Relaxed surfaces of SrAl2O4 (P63)

Miller indices refer to the conventional cell with roughly a = 8.9 Å, c = 8.4 Å. A slab's termination, or an adsorbate's site, needn't be the most stable one. Unless it was free, the lattice is the bulk crystal's, which may come from another functional.

A (10-10) slab (24 Al, 48 O and 12 Sr atoms), relaxed in r2SCAN with the first 36 atoms held:
84
Lattice="8.4006 0 0 0 8.9048 0 0 0 30.1734" pbc="T T F"
O 4.28 1.6 11.962
O 2.027 8.864 11.952
O 1.863 2.89 12.089
O 1.863 5.976 12.155
O 6.914 1.656 12.836
O 6.914 7.24 12.85
O 6.064 4.414 13.013
O 4.28 6.512 13.336
Al 2.636 6.034 13.722
Al 5.932 6.04 13.67
Sr 0.15 0 13.801
Sr 4.029 0 13.801
Al 1.732 3.133 13.825
Al 6.837 3.085 13.846
O 0.08 3.659 14.067
O 2.713 4.444 14.455
O 2.027 1.622 14.691
O 2.027 7.324 14.762
O 6.227 6.034 15.412
O 6.227 2.83 15.483
O 6.914 0.008 15.719
O 4.28 0.793 16.107
Al 5.932 1.319 16.348
Al 2.636 1.367 16.327
Sr 4.35 4.452 16.372
Sr 8.229 4.452 16.372
Al 1.732 7.318 16.503
Al 6.837 7.324 16.451
O 0.08 6.845 16.838
O 1.863 0.038 17.161
O 2.713 2.796 17.338
O 2.713 6.117 17.324
O 6.064 7.381 18.019
O 6.064 1.562 18.085
O 0.08 2.853 18.212
O 6.227 4.493 18.221
O 5.959 1.435 7.866
O 5.816 7.204 7.993
O 6.907 4.426 8.204
Sr 7.629 8.644 8.283
Al 6.748 2.765 8.622
Sr 4.33 0.016 8.653
O 0.029 2.05 8.664
Al 5.804 5.643 8.716
O 4.168 4.909 8.818
Al 2.678 5.62 9.024
Al 1.468 2.766 9.09
O 1.475 4.456 9.318
O 2.526 7.227 9.537
O 2.691 1.732 9.645
O 6.296 2.872 10.379
O 6.034 5.905 10.51
O 8.386 7.349 10.483
O 6.056 8.873 10.551
Al 1.62 7.383 11.072
Al 6.745 7.38 11.105
Sr 4.332 4.27 11.347
Sr 8.119 4.591 11.252
Al 2.64 1.495 11.391
Al 5.955 1.495 11.381
Sr 0.132 0.182 18.827
Al 1.755 2.957 18.792
Al 6.84 2.958 18.783
Sr 3.919 8.766 18.921
Al 2.545 5.977 19.069
Al 5.82 5.974 19.101
O 1.855 4.484 19.623
O 4.185 6.009 19.69
O 1.833 7.452 19.664
O 2.095 1.581 19.794
O 6.891 2.721 20.528
O 6.727 6.13 20.637
O 5.676 8.901 20.856
Al 5.668 1.686 21.083
Al 6.879 7.738 21.149
O 8.368 8.448 21.356
O 4.23 2.402 21.509
Sr 0.13 4.436 21.52
Al 1.604 7.714 21.457
Al 2.548 1.688 21.552
Sr 3.428 4.713 21.89
O 2.707 0.026 21.97
O 1.616 6.153 22.18
O 1.759 3.017 22.308

A (11-20) slab (36 Al, 72 O and 18 Sr atoms), relaxed in r2SCAN with the first 42 atoms held:
126
Lattice="8.4006 0 0 0 15.4236 0 0 0 28.005" pbc="T T F"
O 2.027 0.721 12.234
Sr 0.15 2.571 12.193
Sr 4.029 2.571 12.193
O 6.914 4.488 12.185
O 1.863 5.93 12.155
Sr 0.014 7.712 12.193
Sr 4.214 7.712 12.193
O 6.064 9.493 12.231
O 2.713 10.936 12.202
Sr 4.35 12.853 12.193
Sr 8.229 12.853 12.193
O 6.227 14.702 12.152
O 0.08 10.548 12.987
Al 1.732 10.306 13.513
Al 6.837 10.327 13.561
O 6.064 6.788 13.717
Al 1.732 15.269 13.739
Al 6.837 15.3 13.697
O 2.027 3.531 13.775
Al 6.837 5.22 13.775
Al 1.732 5.272 13.781
O 1.863 8.57 13.755
O 6.227 11.964 13.816
O 2.713 13.819 13.85
O 0.08 14.693 13.793
O 6.914 1.619 13.858
O 0.08 5.607 14.253
O 4.28 2.105 14.586
O 2.713 6.093 14.981
O 4.28 8.443 15.046
O 6.914 9.317 14.989
O 2.027 11.172 15.024
O 1.863 0.924 15.122
Al 5.932 2.44 15.059
Al 2.636 2.492 15.065
O 6.227 4.181 15.065
Al 2.636 7.835 15.142
Al 5.932 7.867 15.1
O 6.064 14.566 15.084
Al 2.636 12.808 15.279
Al 5.932 12.829 15.327
O 4.28 12.588 15.853
O 6.172 1.522 7.778
Sr 8.093 5.199 7.788
O 6.153 6.669 7.759
O 2.081 8.763 7.816
O 2.121 14.072 7.846
Sr 3.971 0.601 7.93
O 3.048 2.977 7.94
Sr 4.189 10.187 7.855
O 6.231 11.621 7.875
Sr 4.34 5.01 8.073
Sr 0.155 10.404 8.192
Sr 8.306 15.333 8.165
O 0.129 2.894 8.395
Al 6.893 2.502 8.988
Al 1.751 2.657 9.038
O 0.091 7.032 9.182
Al 6.777 7.489 9.173
Al 1.724 7.716 9.158
O 2.337 11.338 9.245
Al 6.634 12.674 9.187
Al 1.813 13.038 9.194
O 0.026 12.822 9.325
O 6.159 14.366 9.281
O 1.743 0.94 9.446
O 6.312 4.153 9.354
O 2.653 6.202 9.365
O 6.83 9.229 9.401
O 4.266 9.65 10.201
O 6.997 1.498 10.462
Al 5.944 0.084 10.6
O 4.251 0.595 10.557
O 1.884 3.551 10.566
O 1.692 8.761 10.614
Al 5.908 10.102 10.615
Al 2.656 10.224 10.597
Al 2.558 0.074 10.718
O 6.134 6.797 10.662
O 6.188 11.843 10.706
O 2.346 13.768 10.725
Al 2.572 5.143 10.778
Al 5.97 5.068 10.846
O 4.264 4.819 11.191
Sr 4.381 5.151 16.515
Sr 4.102 10.284 16.535
Sr 4.119 15.357 16.463
Sr 8.388 0.041 16.575
O 2.653 3.287 16.632
O 6.135 6.96 16.598
O 1.923 13.701 16.597
O 5.996 1.787 16.69
Sr 8.361 5.018 16.689
O 2.175 8.519 16.711
Sr 0.086 10.258 16.678
O 6.816 12.213 16.714
O 0.114 2.524 17.329
O 0.118 7.114 17.861
Al 6.897 2.507 18.03
Al 1.745 2.565 17.994
Al 6.854 7.558 18.119
Al 1.744 7.613 18.193
O 6.629 9.308 18.188
O 2.368 0.954 18.319
O 6.401 4.197 18.275
O 1.667 11.377 18.276
Al 6.799 13.077 18.299
Al 1.529 13.154 18.253
O 5.67 14.46 18.337
O 2.76 6.175 18.352
O 8.343 13.838 18.393
O 4.167 10.31 19.115
Al 5.86 10.439 19.204
O 1.691 3.689 19.311
Al 2.474 10.238 19.253
O 6.866 1.493 19.411
Al 2.827 4.901 19.499
O 6.225 6.773 19.52
O 1.778 8.743 19.514
O 2.521 13.766 19.519
Al 5.739 0.263 19.551
Al 5.779 5.164 19.56
O 6.567 11.901 19.553
Al 2.923 15.383 19.614
O 4.321 4.67 20.247
O 4.312 0.46 20.435

A (11-22) slab (48 Al, 96 O and 24 Sr atoms), relaxed in r2SCAN with the first 68 atoms held:
168
Lattice="12.242 0 0 0 15.4236 0 0 0 27.6523" pbc="T T F"
Al 9.037 5.272 11.633
Al 9.067 15.269 11.604
O 9.146 8.57 11.711
O 3.052 14.5 11.685
O 9.244 3.531 11.843
O 3.093 4.252 11.871
O 0.276 4.876 11.853
Al 3.697 2.615 12.14
Sr 11.768 2.571 12.214
Sr 5.647 5.141 12.214
Al 3.597 7.588 12.234
Sr 5.774 0 12.349
Sr 11.895 7.712 12.349
Al 3.541 12.932 12.287
O 3.533 9.331 12.4
Sr 5.868 10.282 12.448
Sr 11.989 12.853 12.448
O 9.66 13.819 12.394
Al 1.957 0.155 12.538
Al 1.986 10.151 12.51
O 8.152 0.924 12.649
O 2.058 6.854 12.623
Al 1.792 5.117 12.694
O 8.335 11.172 12.7
O 2.185 11.893 12.729
O 5.243 2.836 12.942
O 2.71 1.605 13.176
Al 8.724 2.492 13.172
O 8.837 6.093 13.171
Al 8.668 7.835 13.225
Al 8.568 12.808 13.319
O 4.656 6.981 13.495
O 0.895 9.493 13.721
O 7.071 13.642 13.669
O 7.126 8.433 13.842
O 4.322 13.319 13.811
O 1.064 14.702 13.785
O 10.2 2.105 14.04
O 7.62 3.224 14.319
O 1.512 4.488 14.307
O 9.866 8.443 14.355
Al 5.993 2.594 14.504
O 12.056 6.788 14.74
Al 5.828 7.557 14.66
Al 5.798 12.984 14.688
O 5.907 0.858 14.766
O 6.005 11.243 14.899
O 12.096 11.964 14.927
O 9.279 12.588 14.908
Al 0.458 10.327 15.195
Al 0.303 5.22 15.342
Sr 8.529 10.282 15.27
Sr 2.408 12.853 15.27
Al 0.359 15.3 15.289
Sr 8.656 0 15.404
O 6.422 6.107 15.45
Sr 2.535 7.712 15.404
O 0.295 1.619 15.455
Sr 2.629 2.571 15.504
Sr 8.75 5.141 15.504
Al 10.99 2.44 15.565
Al 10.96 7.867 15.593
O 4.913 8.636 15.704
Al 10.795 12.829 15.749
O 11.062 14.566 15.678
O 5.097 3.46 15.756
O 11.188 4.181 15.784
O 2.004 10.548 15.997
O 10.492 12.874 7.814
O 5.619 1.14 8.343
O 8.293 5.039 8.404
O 2.158 2.765 8.528
O 12.172 0.838 8.637
O 5.926 6.89 8.612
O 2.855 8.099 8.733
Al 0.557 2.405 8.797
O 6.221 12.112 8.759
Al 11.851 12.778 8.754
O 3.455 13.111 8.82
O 0.524 11.334 8.877
Al 6.766 5.411 9.134
Al 1.223 7.694 9.12
Sr 8.669 12.774 9.097
Sr 3.205 0.188 9.195
O 11.947 8.54 9.176
Sr 9.025 7.29 9.263
Al 4.595 7.789 9.305
Al 6.423 10.524 9.281
Sr 2.879 10.855 9.266
Sr 9.118 2.905 9.416
O 5.524 4.183 9.422
Sr 3.121 4.709 9.414
O 0.909 6.036 9.396
Al 6.736 0.299 9.47
O 11.674 3.511 9.543
O 5.135 9.475 9.511
Al 5.54 2.444 9.559
Al 4.957 13.039 9.638
Al 12.054 10.135 9.93
O 7.96 10.326 9.976
O 12.027 13.794 10.138
O 5.562 14.583 10.095
O 8.194 14.875 10.058
Al 11.875 0.115 10.193
Al 11.914 5.114 10.24
O 7.055 1.871 10.256
O 4.17 1.977 10.589
O 10.385 5.902 10.625
O 7.538 5.761 10.782
O 4.256 6.909 10.776
O 10.671 10.831 10.792
O 10.443 0.772 10.969
O 1.156 9.748 11.007
O 0.906 0.764 11.245
O 4.643 12.086 11.153
Al 9.104 10.262 11.365
O 11.687 9.346 16.198
O 5.674 13.827 16.245
Al 5.553 0.158 16.327
Al 5.47 10.239 16.252
Al 5.471 5.025 16.511
O 1.534 14.725 16.465
O 10.034 1.673 16.782
O 1.118 5.843 16.822
O 3.914 5.771 16.855
O 10.079 7.105 16.916
O 6.99 9.947 17.022
O 4.006 0.673 17.126
O 6.963 0.905 17.133
O 4.316 11.038 17.316
O 10.32 12.074 17.288
Al 2.722 10.365 17.586
Al 2.505 5.255 17.746
O 7.415 6.909 17.746
Al 2.54 15.296 17.788
O 2.187 3.518 17.891
O 8.961 4.136 17.88
O 2.694 8.632 17.943
O 8.834 14.396 17.967
O 6.236 4.587 18.129
Al 8.957 12.71 18.107
Al 9.721 2.614 18.234
Al 8.945 7.599 18.256
Al 0.893 2.544 18.448
Sr 5.216 7.788 18.393
Sr 11.189 15.304 18.443
Sr 5.462 2.244 18.539
Al 7.832 5.353 18.513
Al 7.747 0.251 18.623
O 1.402 0.942 18.623
Sr 11.259 5.621 18.578
Sr 11.434 10.074 18.572
O 11.496 2.941 18.738
O 9.088 9.29 18.651
Al 7.469 10.077 18.732
O 1.676 11.186 18.724
Sr 5.408 13.053 18.721
O 2.887 13.819 18.696
Al 1.632 7.602 18.844
O 7.737 11.857 18.882
Al 1.474 12.858 19.022
O 0.014 7.893 19.142
O 8.917 1.429 19.224
O 2.409 6.135 19.243
O 12.177 13.415 19.334
O 9.103 6.256 19.442
O 6.273 15.247 19.405
O 6.2 9.41 19.633

A (11-20) slab (60 Al, 120 O and 30 Sr atoms), relaxed in r2SCAN with the first 84 atoms held:
210
Lattice="8.4006 0 0 0 15.4236 0 0 0 36.9098" pbc="T T F"
O 0.08 5.607 14.253
O 4.28 2.105 14.586
O 2.713 6.093 14.981
O 4.28 8.443 15.046
O 6.914 9.317 14.989
O 2.027 11.172 15.024
O 1.863 0.924 15.122
Al 5.932 2.44 15.059
Al 2.636 2.492 15.065
O 6.227 4.181 15.065
Al 2.636 7.835 15.142
Al 5.932 7.867 15.1
O 6.064 14.566 15.084
Al 2.636 12.808 15.279
Al 5.932 12.829 15.327
O 4.28 12.588 15.853
Sr 0.014 0 16.646
Sr 4.214 0 16.646
Sr 4.35 5.141 16.646
Sr 8.229 5.141 16.646
O 6.227 6.991 16.605
Sr 0.15 10.282 16.646
Sr 4.029 10.282 16.646
O 6.914 12.2 16.638
O 1.863 13.642 16.608
O 6.064 1.782 16.684
O 2.713 3.224 16.654
O 2.027 8.433 16.687
O 0.08 2.836 17.439
Al 1.732 2.594 17.965
Al 6.837 2.615 18.013
Al 6.837 7.588 18.15
O 1.863 0.858 18.208
O 0.08 6.981 18.246
Al 1.732 7.557 18.192
O 2.027 11.243 18.227
Al 6.837 12.932 18.227
Al 1.732 12.984 18.233
O 6.064 14.5 18.17
O 6.227 4.252 18.268
O 2.713 6.107 18.302
O 6.914 9.331 18.31
O 0.08 13.319 18.705
O 4.28 9.817 19.039
O 6.914 1.605 19.442
O 2.713 13.805 19.434
O 4.28 0.731 19.498
O 2.027 3.46 19.476
O 6.064 6.854 19.536
Al 2.636 10.203 19.517
Al 5.932 10.151 19.511
O 6.227 11.893 19.517
Al 2.636 0.124 19.594
Al 5.932 0.155 19.552
O 1.863 8.636 19.574
Al 2.636 5.097 19.731
Al 5.932 5.117 19.779
O 4.28 4.876 20.305
O 2.027 0.721 21.139
Sr 0.15 2.571 21.098
Sr 4.029 2.571 21.098
O 6.914 4.488 21.09
O 1.863 5.93 21.06
Sr 0.014 7.712 21.098
Sr 4.214 7.712 21.098
O 6.064 9.493 21.136
O 2.713 10.936 21.106
Sr 4.35 12.853 21.098
Sr 8.229 12.853 21.098
O 6.227 14.702 21.057
O 0.08 10.548 21.891
Al 1.732 10.306 22.417
Al 6.837 10.327 22.465
O 6.064 6.788 22.622
Al 1.732 15.269 22.644
Al 6.837 15.3 22.602
O 2.027 3.531 22.679
Al 6.837 5.22 22.679
Al 1.732 5.272 22.685
O 1.863 8.57 22.66
O 6.227 11.964 22.72
O 0.08 14.693 22.698
O 6.914 1.619 22.763
O 2.713 13.819 22.755
Sr 7.943 5.172 7.689
O 6.142 1.496 7.768
O 5.986 6.625 7.795
O 2.237 8.82 7.758
O 6.302 11.604 7.799
Sr 3.917 0.61 7.939
Sr 4.33 10.081 7.9
O 2.1 14.155 7.929
O 2.994 2.93 7.978
Sr 4.239 4.987 8.144
Sr 0.187 10.326 8.245
Sr 8.275 15.337 8.196
O 0.083 2.911 8.398
O 0.067 7.194 8.744
Al 6.851 2.48 8.981
Al 1.709 7.77 9.03
Al 1.687 2.685 9.081
Al 6.76 7.482 9.105
Al 6.63 12.611 9.152
Al 1.814 13.046 9.219
O 6.679 9.215 9.349
O 2.446 11.389 9.258
O 0.032 12.733 9.343
O 6.183 14.31 9.297
O 6.267 4.118 9.352
O 2.558 6.253 9.379
O 1.617 0.997 9.586
O 4.211 9.508 10.322
O 6.949 1.466 10.445
O 1.476 8.879 10.446
O 4.206 0.545 10.521
Al 5.904 0.047 10.589
O 1.847 3.629 10.583
Al 2.625 10.211 10.576
O 6.4 6.734 10.674
Al 5.857 10.028 10.673
O 6.122 11.772 10.663
Al 2.503 0.105 10.786
Al 5.999 5.04 10.85
Al 2.542 5.219 10.8
O 2.199 13.806 10.798
O 4.261 4.922 11.118
Sr 8.26 12.863 11.969
O 6.181 14.682 12.143
Sr 0.131 2.489 12.159
Sr 3.999 2.585 12.161
O 6.796 4.347 12.239
O 1.93 6.045 12.199
Sr 4.259 7.662 12.241
Sr 8.37 7.803 12.212
O 2.693 10.935 12.173
Sr 4.296 12.867 12.192
O 2.123 0.824 12.34
O 6.144 9.394 12.276
O 0.076 10.62 12.997
Al 1.726 10.333 13.505
Al 6.841 10.355 13.573
O 6.056 6.761 13.729
O 0.09 14.684 13.671
Al 6.832 15.272 13.675
O 2.05 3.55 13.761
Al 6.838 5.196 13.776
Al 1.732 5.286 13.78
O 1.868 8.593 13.751
O 6.161 11.953 13.811
Al 1.741 15.266 13.751
O 6.913 1.593 13.868
O 2.743 13.84 13.878
O 0.083 5.544 23.208
O 4.258 2.09 23.502
O 4.295 8.511 23.664
O 6.152 4.172 23.911
O 2.696 6.128 23.898
O 6.851 9.349 23.921
O 1.964 11.173 23.932
O 1.887 0.921 24.025
Al 5.915 2.433 23.966
Al 2.618 2.506 23.983
Al 2.7 7.891 24.024
Al 5.892 7.875 23.967
O 6.105 14.557 24.006
Al 2.598 12.788 24.19
Al 5.933 12.822 24.246
O 4.263 12.559 24.657
Sr 4.107 15.354 25.338
Sr 8.364 0.032 25.419
Sr 4.397 5.122 25.375
Sr 4.337 10.242 25.373
O 5.89 7.103 25.544
O 1.917 13.695 25.513
O 6.011 1.807 25.597
O 2.627 3.309 25.552
O 2.388 8.581 25.619
Sr 0.096 10.239 25.564
Sr 0.251 5.04 25.665
O 6.748 12.198 25.669
O 0.168 2.448 26.244
O 0.074 7.415 26.437
Al 1.789 2.491 26.919
Al 6.944 2.529 26.911
Al 6.823 7.679 26.947
Al 1.708 7.689 27
O 6.568 4.256 27.098
O 2.444 6.095 27.14
O 6.551 9.414 27.092
O 2.488 0.916 27.216
O 1.528 11.398 27.214
Al 6.764 13.129 27.225
Al 1.478 13.17 27.167
O 5.639 14.519 27.245
O 8.305 13.898 27.276
O 4.122 10.409 27.971
Al 2.437 10.262 28.089
Al 5.809 10.551 28.122
O 6.812 1.588 28.338
O 1.733 3.591 28.259
Al 2.782 4.889 28.305
Al 5.906 5.234 28.343
O 6.452 6.81 28.393
O 1.78 8.744 28.368
O 2.479 13.743 28.445
Al 5.731 0.317 28.469
O 6.517 11.998 28.518
Al 2.976 15.331 28.534
O 4.363 4.808 28.864
O 4.328 0.419 29.408

A (10-10) slab (36 Al, 72 O and 18 Sr atoms), relaxed in r2SCAN with the first 48 atoms held:
126
Lattice="8.4006 0 0 0 8.9048 0 0 0 37.8852" pbc="T T F"
O 2.713 4.444 14.455
O 2.027 1.622 14.691
O 2.027 7.324 14.762
O 6.227 6.034 15.412
O 6.227 2.83 15.483
O 6.914 0.008 15.719
O 4.28 0.793 16.107
Al 5.932 1.319 16.348
Al 2.636 1.367 16.327
Sr 4.35 4.452 16.372
Sr 8.229 4.452 16.372
Al 1.732 7.318 16.503
Al 6.837 7.324 16.451
O 0.08 6.845 16.838
O 1.863 0.038 17.161
O 2.713 2.796 17.338
O 2.713 6.117 17.324
O 6.064 7.381 18.019
O 6.064 1.562 18.085
O 0.08 2.853 18.212
O 6.227 4.493 18.221
Al 1.732 2.906 18.788
Al 6.837 2.948 18.819
Sr 0.014 0 18.943
Sr 4.214 0 18.943
Al 2.636 5.956 19.066
Al 5.932 5.998 19.097
O 2.027 4.411 19.664
O 4.28 6.052 19.674
O 1.863 7.343 19.801
O 1.863 1.524 19.866
O 6.914 6.109 20.547
O 6.914 2.788 20.562
O 6.064 8.867 20.724
O 4.28 2.059 21.048
Al 2.636 1.581 21.434
Al 5.932 1.587 21.382
Sr 0.15 4.452 21.513
Sr 4.029 4.452 21.513
Al 1.732 7.586 21.537
Al 6.837 7.538 21.558
O 0.08 8.112 21.779
O 2.713 8.897 22.166
O 2.027 6.075 22.402
O 2.027 2.871 22.473
O 6.227 1.581 23.124
O 6.227 7.283 23.195
O 6.914 4.461 23.431
O 6.064 1.371 7.981
O 5.967 7.236 8.07
O 6.855 4.373 8.183
Sr 7.801 8.65 8.204
O 0.153 2.068 8.605
Al 6.854 2.731 8.678
Sr 4.393 8.891 8.712
Al 5.893 5.666 8.765
O 4.196 5.09 8.959
Al 1.543 2.803 9.149
Al 2.652 5.693 9.1
O 1.482 4.495 9.362
O 2.367 7.332 9.423
O 2.82 1.82 9.685
O 6.477 2.815 10.457
O 6.24 5.904 10.537
O 8.346 7.829 10.576
O 5.716 8.815 10.853
Al 1.602 7.57 11.027
Al 6.747 7.449 11.178
Al 2.741 1.6 11.433
Sr 4.446 4.343 11.379
Sr 8.196 4.579 11.415
Al 5.953 1.518 11.486
O 2.231 0.017 11.954
O 4.327 1.913 12.097
O 1.782 2.923 12.053
O 1.82 6.13 12.067
O 6.997 7.161 12.906
O 6.887 1.534 12.974
O 6.138 4.383 13.078
O 4.297 6.459 13.309
Al 5.951 6.017 13.694
Al 2.621 6.051 13.669
Sr 4.159 0 13.76
Al 1.734 3.128 13.821
Sr 0.191 8.86 13.812
Al 6.867 3.019 13.886
O 0.09 3.645 14.08
O 4.29 5.26 23.806
Al 2.667 5.886 23.999
Sr 4.391 0.045 24.074
Sr 8.359 0 24.125
Al 5.934 5.777 24.065
Al 1.75 2.887 24.191
Al 6.821 2.853 24.216
O 0.097 2.446 24.577
O 1.938 4.522 24.807
O 2.686 7.371 24.912
O 2.797 1.744 24.979
O 6.02 2.775 25.818
O 5.983 5.981 25.832
O 0.127 6.992 25.788
O 6.431 8.888 25.931
Al 1.753 7.387 26.399
Sr 3.996 4.326 26.47
Sr 0.246 4.562 26.506
Al 6.942 7.304 26.452
Al 2.546 1.455 26.707
Al 5.803 1.335 26.858
O 1.516 0.09 27.033
O 4.146 1.076 27.309
O 2.04 3 27.349
O 2.277 6.09 27.428
O 7.021 7.085 28.2
O 6.567 1.573 28.462
O 5.683 4.41 28.523
Al 5.743 6.102 28.737
Al 6.852 3.212 28.785
O 8.396 3.814 28.926
Al 1.692 3.239 29.12
Sr 0.193 0.014 29.173
Al 2.653 6.174 29.207
O 4.353 6.837 29.28
Sr 3.601 0.255 29.681
O 2.654 4.532 29.702
O 1.767 1.669 29.815
O 1.863 7.534 29.904
